Relaxed structures: amorphous As34In6Se60

A learned potential made each cell by melting and quenching, and DFT then relaxed it at 0 K.

A cell of the glass, with its volume free (As34In6Se60), relaxed in r2SCAN+rVV10:
100
Lattice="14.2668 0 0 0 14.2668 0 0 0 14.2668" pbc="T T T"
As 6.191 9.023 0.011
As 11.508 6.039 0.056
Se 14.092 0.465 0.224
Se 11.685 3.648 0.461
As 12.788 12.711 0.667
Se 7.816 3.545 0.774
As 7.667 0.286 0.887
Se 10.048 0.782 1.134
Se 4.763 2.101 1.113
As 2.45 2.756 1.235
Se 7.723 12.154 1.182
Se 11.648 9.537 1.291
Se 3.259 8.045 1.548
As 4.124 5.809 1.734
As 9.906 3.042 1.994
As 9.386 8.962 1.975
Se 9.399 6.536 2.101
Se 1.271 10.637 2.154
Se 3.951 13.316 2.813
Se 2.382 4.553 2.867
As 13.86 12.152 2.894
Se 6.118 9.884 3.227
As 4.724 1.262 3.385
As 12.097 10.519 3.514
As 6.939 12.157 3.497
Se 10.724 12.49 3.511
Se 5.28 6.584 3.737
Se 7.124 1.025 3.754
As 5.832 4.295 4.039
Se 12.229 1.525 4.053
Se 13.375 3.588 4.144
As 1.897 9.647 4.308
Se 1.585 1.323 4.366
Se 0.594 7.598 4.394
As 2.459 13.383 4.726
Se 8.971 11.75 4.851
As 11.309 4.458 5.105
Se 11.336 6.897 5.064
Se 7.995 4.605 5.168
As 5.879 9.333 5.553
Se 0.34 10.596 5.917
Se 8.056 8.326 5.952
In 7.36 2.084 6.13
Se 4.802 3.505 6.077
Se 3.929 14.115 6.536
In 2.123 2.582 6.633
In 12.01 1.342 6.691
As 0.194 8.255 6.707
Se 6.404 11.436 6.664
As 3.307 6.084 6.82
Se 9.36 0.433 6.86
As 7.118 6.326 6.865
Se 1.056 5.111 7.002
Se 12.086 7.791 7.072
Se 12.415 12.993 7.255
Se 11.548 3.879 7.391
As 0.465 13.416 7.38
As 4.207 11.921 7.568
Se 3.438 8.322 7.674
Se 0.174 1.465 8.124
Se 8.746 6.203 8.547
Se 6.635 1.976 8.647
As 4.464 5.082 8.812
As 8.6 0.488 9.16
Se 3.282 3.048 9.184
Se 8.63 10.799 9.366
Se 1.23 12.297 9.444
In 8.227 3.916 9.625
In 1.002 4.613 9.643
Se 4.968 12.774 9.68
Se 12.231 10.95 9.823
As 10.323 12.414 9.977
As 2.867 14.011 9.972
As 3.174 8.547 10.08
Se 0.078 8.555 10.09
Se 10.054 2.09 10.211
Se 13.321 6.524 10.322
Se 5.547 8.976 10.371
Se 3.106 6.125 10.597
Se 9.394 8.959 10.66
Se 14.071 2.904 11.248
Se 6.849 3.914 11.826
As 11.296 9.975 11.822
Se 10.164 5.946 12.331
As 5.381 10.408 12.313
As 0.253 13.713 12.321
Se 10.228 12.077 12.371
Se 2.685 13.874 12.383
Se 7.457 0.39 12.753
As 8.581 2.561 12.806
As 13.649 6.075 12.815
Se 3.056 10.265 12.993
As 0.376 3.835 13.325
Se 5.853 6.857 13.329
Se 14.08 11.513 13.293
Se 2.777 4.056 13.453
As 2.67 7.889 13.495
Se 0.257 7.979 13.889
Se 8.618 9.129 13.925
In 8.193 6.073 14.015

A cell of the glass, with its volume free (As34In6Se60), relaxed in r2SCAN+rVV10:
100
Lattice="14.2587 0 0 0 14.2587 0 0 0 14.2587" pbc="T T T"
As 7.68 7.084 0.173
As 3.623 10.324 0.235
As 10.934 12.298 0.203
As 5.073 0.863 0.258
Se 5.595 5.886 0.267
Se 2.865 4.613 0.662
As 0.066 10.927 0.895
As 11.861 5.328 1.016
Se 9.234 10.891 1.095
Se 8.957 0.677 1.172
As 8.576 3.136 1.308
Se 10.989 3.107 1.396
Se 2.859 8.35 1.419
Se 14.071 13.247 1.448
Se 6.716 8.839 1.548
In 7.423 12.721 1.489
As 0.746 4.204 1.579
Se 13.833 7.792 1.833
As 4.924 7.271 2.126
Se 10.279 6.548 2.407
As 11.816 8.598 2.735
Se 1.296 2.256 3.01
As 3.654 2.658 3.023
Se 7.918 3.703 3.531
As 13.694 12.299 3.646
Se 6.141 12.545 3.68
As 6.197 0.668 3.993
As 13.772 6.292 4.025
Se 12.555 0.052 4.239
Se 3.862 4.735 4.315
Se 1.757 12.428 4.399
In 10.131 4.72 4.494
Se 3.949 9.524 4.601
Se 10.226 11.414 4.568
Se 9.468 0.801 4.818
Se 3.958 0.99 4.779
Se 12.554 3.767 4.816
Se 12.459 8.032 5.005
As 1.69 10.171 5.213
Se 7.118 9.026 5.629
Se 1.166 6.625 5.736
As 2.009 4.34 5.762
As 10.925 13.39 5.781
As 7.081 6.566 5.901
As 7.486 0.46 6.135
Se 9.394 6.313 6.425
As 10.24 10.011 6.524
As 5.022 9.564 6.736
Se 0.387 1.38 6.922
Se 7.402 2.747 6.929
As 12.507 2.584 7.016
Se 5.404 11.935 7.114
Se 12.457 10.393 7.42
As 4.089 6.64 7.575
Se 2.05 10.404 7.615
As 3.139 12.557 7.646
Se 14.057 13.525 7.721
Se 3.115 4.443 7.91
Se 9.02 11.472 8.005
As 12.32 6.045 8.11
Se 4.585 1.049 8.232
Se 6.399 6.322 8.189
Se 13.689 4.104 8.457
Se 14.001 7.547 9.044
Se 11.356 0.772 9.123
As 6.342 2.428 9.056
As 8.573 9.587 9.445
As 11.853 11.294 9.612
Se 3.416 7.628 9.659
As 9.629 2.312 9.767
Se 7.845 0.626 9.881
Se 10.73 5.829 9.899
Se 3.167 12.595 10.182
Se 1.694 1.767 10.265
In 0.54 13.442 10.291
As 2.114 5.769 10.442
As 3.823 0.699 10.54
Se 14.043 10.831 10.457
Se 6.908 10.981 10.479
Se 10.659 9.512 10.74
Se 3.859 4.464 11.386
As 13.478 7.706 11.372
As 12.342 5.435 11.627
In 11.622 0.349 11.698
Se 7.693 7.843 12.09
Se 10.15 2.528 12.156
Se 9.814 12.768 12.263
Se 1.28 7.038 12.4
Se 4.374 9.355 12.443
Se 13.896 14.113 12.65
As 6.7 9.952 12.653
In 8.107 0.653 12.803
In 2.204 2.928 12.848
Se 6.148 2.433 13.059
Se 10.828 6.263 13.305
Se 1.58 10.835 13.28
Se 6.059 13.086 13.497
Se 2.882 0.52 13.656
Se 14.013 3.244 13.861
Se 12.302 10.396 13.89

A cell of the glass, with its volume free (As34In6Se60), relaxed in r2SCAN+rVV10:
100
Lattice="14.3125 0 0 0 14.3125 0 0 0 14.3125" pbc="T T T"
Se 0.638 2.379 0.151
In 9.48 2.982 0.475
As 12.582 11.748 0.608
As 7.888 9.24 1.175
Se 11.167 9.321 1.533
Se 7.122 3.517 1.56
As 6.619 1.187 1.737
As 12.454 4.46 1.651
Se 8.144 11.511 1.727
As 13.24 7.979 1.752
Se 3.998 9.999 1.762
As 9.777 7.388 1.945
In 1.474 10.761 1.936
As 3.447 7.689 2.094
Se 2.125 4.768 2.285
Se 1.355 13.293 2.507
Se 11.177 2.733 2.579
Se 4.429 1.354 2.806
Se 5.505 6.803 3.065
Se 11.896 6.466 3.192
As 6.537 8.944 3.26
Se 8.154 0.495 3.472
As 1.483 2.793 3.51
Se 0.157 9.038 3.465
In 9.758 10.863 3.749
Se 11.215 13.076 3.719
Se 8.768 8.153 4.092
As 4.937 3.283 4.176
As 13.834 3.979 4.398
Se 4.739 12.706 4.383
As 13.084 11.902 4.59
As 2.411 13.415 4.664
As 8.312 2.504 4.8
As 4.18 10.58 5.374
As 2.864 3.051 5.517
Se 0.431 5.909 5.486
As 2.841 5.518 5.578
Se 1.87 11.203 5.562
Se 11.842 10.125 5.748
Se 8.275 11.549 5.927
Se 6.201 2.381 5.997
Se 13.354 2.43 6.173
Se 9.45 1.119 6.393
Se 13.633 13.459 6.464
Se 11.439 6.115 6.781
Se 6.344 7.389 6.969
As 10.439 11.544 7.17
In 6.998 9.833 7.546
As 4.056 7.824 7.642
As 10.474 2.761 7.807
Se 4.616 10.926 7.764
Se 3.281 5.522 7.927
Se 0.336 3.121 7.996
Se 8.61 4.215 8.219
In 13.533 5.483 8.189
As 14.248 12.036 8.319
Se 10.24 9.627 8.555
As 9.978 6.175 8.678
Se 5.752 13.587 9.018
Se 1.427 13.676 9.306
As 12.782 0.653 9.407
Se 0.646 7.279 9.406
Se 7.204 0.938 9.625
Se 10.385 1.093 9.602
Se 8.274 10.454 9.703
Se 12.444 12.592 9.897
Se 5.593 3.579 9.98
Se 4.433 8.264 10.041
Se 13.1 8.601 9.997
Se 11.533 5.159 10.291
As 5.968 11.737 10.612
Se 2.026 10.459 10.753
Se 7.461 6.382 10.881
As 4.149 1.844 10.953
Se 2.14 3.204 11.136
Se 3.725 6.267 11.067
Se 13.007 1.957 11.457
As 1.02 12.569 11.52
As 12.232 7.083 11.679
Se 10.241 8.421 11.897
As 3.932 11.029 12.048
Se 8.584 3.203 12.056
As 6.506 4.437 12.085
As 0.901 1.437 12.246
In 7.35 0.838 12.405
Se 6.977 12.534 12.546
Se 3.077 13.18 12.653
As 2.355 7.388 12.763
As 11.144 13.927 12.788
As 8.532 7.043 12.901
Se 5.014 1.935 13.167
Se 10.939 11.545 13.183
Se 7.046 8.957 13.306
Se 0.723 5.742 13.371
Se 0.114 10.495 13.976
Se 11.093 4.962 14.066
Se 9.305 0.319 14.303
As 2.308 4.119 14.253
Se 4.137 6.766 14.278
Se 12.991 14.088 14.309

A cell of the glass, with its volume free (As34In6Se60), relaxed in r2SCAN+rVV10:
100
Lattice="14.2249 0 0 0 14.2249 0 0 0 14.2249" pbc="T T T"
Se 1.703 9.053 0.045
As 0.553 3.483 0.09
As 3.125 0.992 0.364
Se 8.836 2.877 0.608
As 8.662 12.653 0.838
Se 12.308 3.26 0.944
Se 0.758 1.203 1.048
Se 9.096 10.323 1.35
As 7.014 5.832 1.532
Se 2.064 12.501 1.883
Se 6.498 12.638 1.993
Se 1.375 4.802 2.245
Se 4.844 5.105 2.356
Se 4.147 1.457 2.543
Se 10.302 5.997 2.476
Se 12.704 13.247 2.508
As 8.565 4.213 2.63
Se 13.298 9.686 2.825
In 13.064 4.805 3
As 7.26 10.594 3.038
Se 3.812 8.604 3.065
In 1.574 2.374 3.421
Se 7.274 7.243 3.53
Se 9.456 0.58 3.607
As 3.556 13.46 3.616
As 11.251 10.643 3.676
As 14.122 11.795 3.78
As 4.981 6.73 4.125
Se 13.1 2.469 4.338
Se 4.843 10.026 4.619
Se 12.951 6.63 4.815
In 11.712 14.185 4.762
Se 1.754 0.125 4.865
As 10.59 6.542 4.882
Se 10.038 8.884 4.903
As 7.648 13.915 4.852
Se 6.143 3.068 5.042
Se 8.221 11.555 5.063
Se 1.998 3.956 5.697
Se 12.376 11.628 5.693
Se 3.075 11.131 5.775
Se 9.784 3.304 6.108
As 1.53 9.284 6.05
As 0.07 2.439 6.53
As 6.367 4.831 6.478
As 3.63 2.615 6.939
Se 2.906 7.606 7.012
Se 8.522 14.123 7.107
Se 12.218 0.608 7.313
Se 7.922 8.391 7.376
Se 5.022 13.234 7.355
Se 13.139 4.132 7.742
As 8.266 3.843 7.868
Se 0.759 12.727 7.928
As 6.497 0.809 7.985
As 11.213 2.688 8.013
Se 4.646 4.464 8.146
As 0.545 10.36 8.182
As 9.622 9.851 8.282
Se 2.079 1.988 8.705
Se 9.424 5.683 8.787
In 2.986 13.695 8.919
As 6.264 9.315 8.977
As 2.617 7.831 9.429
Se 0.266 7.423 9.58
Se 2.48 10.221 9.557
Se 7.883 11.043 9.552
Se 10.266 0.065 10.123
Se 10.626 8.548 10.102
Se 7.149 0.202 10.23
Se 12.646 11.49 10.353
Se 6.574 7.455 10.52
As 12.583 13.874 10.761
Se 2.556 5.096 10.945
As 0.175 5.302 10.856
As 5.257 1.284 11.266
In 8.97 5.164 11.337
Se 11.03 3.371 11.397
As 2.515 2.71 11.458
Se 5.112 10.454 11.505
Se 3.682 13.675 11.471
Se 6.591 4.191 11.676
As 10.867 10.456 11.658
Se 0.234 2.33 11.846
As 10.025 1.21 12.22
As 4.899 8.138 12.236
As 7.387 10.107 12.374
As 0.203 9.785 12.46
Se 1.003 12.052 12.838
Se 7.859 12.457 12.819
Se 14.035 6.221 13.078
Se 11.911 14.219 13.085
Se 9.68 6.675 13.283
In 11.689 5.079 13.391
Se 6.169 1.061 13.508
Se 12.202 9.719 13.512
Se 3.263 3.295 13.856
As 6.649 3.417 13.944
As 2.843 11.181 14.131
Se 6.213 8.789 14.166

A cell of the glass, with its volume free (As34In6Se60), relaxed in r2SCAN+rVV10:
100
Lattice="14.285 0 0 0 14.285 0 0 0 14.285" pbc="T T T"
Se 10.894 8.251 0.088
As 12.826 -0.001 0.295
Se 3.471 8.502 0.397
As 1.963 10.377 0.488
Se 12.16 3.283 0.645
Se 4.64 2.456 0.94
Se 1.014 3.205 1.001
As 4.394 4.84 1.03
As 9.797 2.976 1.053
As 1.656 7.102 1.288
Se 0.157 8.964 1.298
As 6.592 10.405 1.382
Se 10.868 13.916 1.658
As 1.909 1.047 1.777
Se 4.347 13.07 1.908
As 10.549 7.425 2.328
Se 14.166 14.004 2.265
Se 7.121 8.315 2.427
Se 6.149 5.165 2.701
Se 12.776 6.559 2.746
Se 8.088 11.724 2.756
As 12.478 4.152 2.884
As 3.71 11.028 3.03
Se 7.951 1.091 3.127
Se 11.027 9.62 3.166
In 5.791 2.592 3.343
Se 10.097 4.023 3.3
In 6.215 13.325 3.84
Se 1.579 11.683 4.001
As 12.399 1.516 4.596
Se 2.502 4.21 4.573
Se 3.147 7.78 4.583
Se 4.196 0.833 4.694
As 1.296 6.27 4.733
In 7.216 9.668 4.682
In 4.749 5.696 5.028
Se 5.016 11.181 5.113
Se 0.037 0.226 5.183
Se 10.74 14.125 5.305
As 8.879 1.347 5.41
As 10.913 9.373 5.587
Se 10.065 7.104 5.73
Se 6.348 3.524 5.858
Se 6.533 7.496 6.246
As 1.924 10.962 6.248
Se 9.01 10.627 6.323
Se 7.546 13.803 6.428
Se 12.672 2.905 6.585
As 4.607 2.106 6.685
Se 13.842 10.891 6.802
Se 0.701 6.444 7.138
Se 2.408 13.103 7.274
As 14.281 1.304 7.394
As 4.626 8.095 7.74
As 2.1 4.644 7.773
Se 6.088 0.643 7.942
Se 8.888 5 7.943
Se 4.329 5.61 7.905
As 9.104 7.439 7.922
Se 5.834 11.108 8.314
Se 12.645 14.108 8.413
Se 11.383 7.812 8.809
As 14.089 12.196 8.808
Se 9.914 2.057 9.009
Se 2.073 9.553 9.286
In 3.503 11.784 9.34
Se 12.516 5.056 9.639
As 14.154 3.26 9.856
Se 5.743 7.773 9.877
Se 9.182 12.666 9.892
Se 12.372 10.94 9.988
As 9.528 4.157 10.075
Se 1.864 4.529 10.207
As 6.538 10.024 10.334
Se 2.694 14.192 10.427
As 4.697 1.013 10.521
In 8.4 0.839 10.783
Se 7.182 3.477 10.844
As 11.259 12.827 10.978
As 11.134 8.058 11.181
Se 8.83 7.417 11.442
As 2.917 9.011 11.474
Se 4.608 10.774 11.731
Se 6.152 13.977 11.725
Se 13.796 2.136 11.938
As 12.304 5.93 11.894
Se 14.23 7.345 12.13
Se 1.383 10.631 12.424
Se 10.146 1.05 12.762
As 1.632 2.509 13.033
As 10.798 11.552 13.08
As 7.112 3.663 13.267
Se 5.514 5.465 13.26
Se 1.131 5.859 13.516
Se 7.775 10.226 13.534
Se 1.978 0.234 13.783
Se 9.189 4.766 13.815
As 8.54 7.95 13.82
Se 12.975 11.919 13.94
As 9.427 13.47 14.108

A cell of the glass, with its volume free (As34In6Se60), relaxed in r2SCAN+rVV10:
100
Lattice="14.2441 0 0 0 14.2441 0 0 0 14.2441" pbc="T T T"
As 10.12 6.828 0.34
As 0.791 7.578 0.318
In 8.502 2.999 0.388
Se 3.559 2.77 0.497
Se 12.411 10.021 0.548
As 5.776 11.493 0.711
Se 6.049 5.912 0.842
Se 13.364 6.13 1.277
As 1.997 4.346 1.435
Se 9.875 12.216 1.387
As 2.304 0.935 1.471
Se 9.992 4.85 1.703
Se 8.827 8.267 1.784
As 4.391 6.992 2.273
Se 13.467 13.016 2.434
As 11.776 11.235 2.532
Se 6.962 2.67 2.582
Se 13.095 2.481 2.695
As 7.616 6.367 2.69
As 11.782 0.445 2.821
Se 5.01 11.185 3.011
As 3.034 12.518 2.98
Se 3.853 0.503 3.28
Se 3.822 4.799 3.304
Se 1.041 1.845 3.364
As 8.654 1.545 3.718
Se 13.423 8.587 3.717
Se 6.011 7.899 3.79
Se 7.656 13.732 4.719
Se 0.087 5.348 4.791
Se 9.879 6.083 5.02
Se 2.442 11.572 5.147
Se 2.65 8.079 5.219
Se 11.774 0.481 5.286
As 10.565 3.788 5.423
In 11.487 8.474 5.499
As 0.329 7.65 5.615
As 10.448 12.788 5.558
In 2.761 5.3 5.735
Se 8.486 2.725 5.83
Se 5.852 0.207 6.047
Se 12.328 11.098 6.003
Se 9.016 9.051 6.118
Se 3.816 2.824 6.434
As 1.005 13.101 6.445
Se 5.646 9.923 6.586
Se 5.287 6.111 6.682
Se 0.138 1.948 6.768
As 8.639 6.848 6.965
In 13.772 4.453 7.249
As 4.354 11.851 7.272
As 0.593 10.844 7.522
In 3.872 8.205 7.727
Se 11.15 4.093 7.819
Se 12.33 7.603 7.899
Se 10.185 13.108 7.929
As 2.126 2.151 8.069
Se 1.647 5.52 8.236
Se 2.459 13.955 8.16
As 5.149 4.297 8.273
As 11.358 10.932 8.276
As 6.824 0.311 8.406
As 7.638 10.866 8.417
Se 7.481 3.969 8.576
As 10.502 6.351 8.697
Se 2.771 10.603 8.77
Se 5.906 12.423 9.321
Se 13.462 11.41 9.427
Se 6.931 8.839 9.484
Se 5.086 1.391 9.628
Se 3.379 7.237 10.247
As 5.281 5.941 10.38
Se 9.101 11.361 10.424
Se 13.488 2.764 10.55
Se 9.066 0.962 10.568
As 0.044 0.448 10.736
In 7.055 2.765 11.017
Se 9.955 7.944 11.506
As 8.119 9.483 11.528
Se 2.134 1.177 11.691
As 1.223 3.456 11.765
Se 13.305 5.789 11.757
Se 4.963 4.343 12.001
Se 11.654 12.705 12.107
Se 9.074 4.322 12.236
Se 0.964 12.022 12.21
Se 13.95 7.935 12.457
As 8.816 0.059 12.765
As 8.375 6.524 12.778
Se 3.226 9.651 12.771
As 13.645 13.73 13.012
Se 6.766 1.302 13.32
As 10.596 11.104 13.606
As 12.58 4.629 13.809
Se 0.155 2.973 13.896
Se 4.136 12.861 13.944
Se 2.557 6.01 13.991
Se 10.429 1.332 14.066
Se 5.088 9.253 14.126
As 2.196 11.353 14.142
